Relaxed crystal structures

Mg2NTe (P63/mmc), relaxed in r2SCAN:
{"group": "P6_3/mmc", "cell": {"a": 3.331, "c": 13.926}, "sites": [["Mg", "4f", "1/3", "2/3", 0.5717], ["Te", "2c", "1/3", "2/3", 0.25], ["N", "2a", 0, 0, 0]]}

Mg2SbN (Cmcm), relaxed in r2SCAN:
{"group": "Cmcm", "cell": {"a": 3.197, "b": 21.562, "c": 4.12}, "sites": [["Mg", "4c", 0, 0.7286, 0.25], ["Mg", "4c", 0, 0.8594, 0.25], ["Sb", "4c", 0, 0.5547, 0.25], ["N", "4c", 0, 0.2946, 0.25]]}

Mg2SbN (P2/m), relaxed in r2SCAN:
{"group": "P2/m", "cell": {"a": 5.874, "b": 3.201, "c": 8.065, "beta": 111.83}, "sites": [["Mg", "2m", 0.7324, 0, 0.128], ["Mg", "2n", 0.2356, 0.5, 0.1401], ["Sb", "1c", 0, 0, 0.5], ["Sb", "1g", 0.5, 0, 0.5], ["N", "1a", 0, 0, 0], ["N", "1e", 0.5, 0.5, 0]]}
